Relaxed surfaces of La2Sb2Te3Pb (P4/nmm)

Miller indices refer to the conventional cell with roughly a = 4.4 Å, c = 25.7 Å. A slab's termination, or an adsorbate's site, needn't be the most stable one. Unless it was free, the lattice is the bulk crystal's, which may come from another functional.

A (001) slab (4 La, 2 Pb, 4 Sb and 6 Te atoms), relaxed in r2SCAN:
16
Lattice="4.4683 0 0 0 4.4683 0 0 0 38.5064" pbc="T T F"
Pb 1.117 1.117 7.952
Te 3.351 3.351 8.387
Te 1.117 1.117 10.959
La 3.351 3.351 11.773
Sb 3.351 1.117 14.444
Sb 1.117 3.351 14.444
La 1.117 1.117 17.123
Te 3.351 3.351 18.014
Te 1.117 1.117 20.493
La 3.351 3.351 21.383
Sb 3.351 1.117 24.062
Sb 1.117 3.351 24.062
La 1.117 1.117 26.733
Te 3.351 3.351 27.547
Te 1.117 1.117 30.12
Pb 3.351 3.351 30.554

A (001) slab with O added as an adsorbate (8 La, 1 O, 4 Pb, 8 Sb and 12 Te atoms), relaxed in r2SCAN with the first 16 atoms held:
33
Lattice="4.4683 4.4683 0 -4.4683 4.4683 0 0 0 38.5064" pbc="T T F"
Pb 1.117 1.117 6.702
Pb 1.117 5.585 6.702
Te -1.117 3.351 7.137
Te 3.351 3.351 7.137
Te 1.117 1.117 9.709
Te 1.117 5.585 9.709
La -1.117 3.351 10.523
La 3.351 3.351 10.523
Sb -1.117 1.117 13.194
Sb -3.351 3.351 13.194
Sb 1.117 3.351 13.194
Sb -1.117 5.585 13.194
La 1.117 1.117 15.873
La 1.117 5.585 15.873
Te -1.117 3.351 16.764
Te 3.351 3.351 16.764
Te 1.115 1.118 19.25
Te 1.119 5.586 19.25
La -1.117 3.373 20.115
La 3.351 3.353 20.127
Sb -1.117 1.235 22.734
Sb -1.117 5.654 22.831
Sb 1.155 3.128 22.903
Sb 1.079 7.596 22.903
La -3.548 5.341 25.585
La 1.314 5.341 25.585
O 3.351 4.473 26.081
Te -1.117 3.335 26.389
Te -1.117 7.122 26.943
Te -3.42 5.327 29.059
Te 1.186 5.327 29.059
Pb -1.117 3.179 29.398
Pb -1.117 7.788 29.88

A (001) slab (8 La, 4 Pb, 8 Sb and 12 Te atoms), relaxed in r2SCAN with the first 16 atoms held:
32
Lattice="4.4683 4.4683 0 -4.4683 4.4683 0 0 0 38.5064" pbc="T T F"
Pb 1.117 1.117 6.702
Pb 1.117 5.585 6.702
Te -1.117 3.351 7.137
Te 3.351 3.351 7.137
Te 1.117 1.117 9.709
Te 1.117 5.585 9.709
La -1.117 3.351 10.523
La 3.351 3.351 10.523
Sb -1.117 1.117 13.194
Sb -3.351 3.351 13.194
Sb 1.117 3.351 13.194
Sb -1.117 5.585 13.194
La 1.117 1.117 15.873
La 1.117 5.585 15.873
Te -1.117 3.351 16.764
Te 3.351 3.351 16.764
Te 1.117 1.125 19.244
Te 1.117 5.593 19.244
La -1.117 3.373 20.122
La 3.351 3.371 20.122
Sb -1.117 1.192 22.809
Sb 1.118 3.217 22.843
Sb -1.117 5.657 22.813
Sb 1.116 7.685 22.843
La -3.353 5.506 25.538
La 1.119 5.506 25.538
Te -1.117 3.282 26.33
Te -1.117 7.744 26.335
Te -3.36 5.547 28.894
Te 1.126 5.547 28.894
Pb -1.117 3.372 29.344
Pb 3.351 3.383 29.35
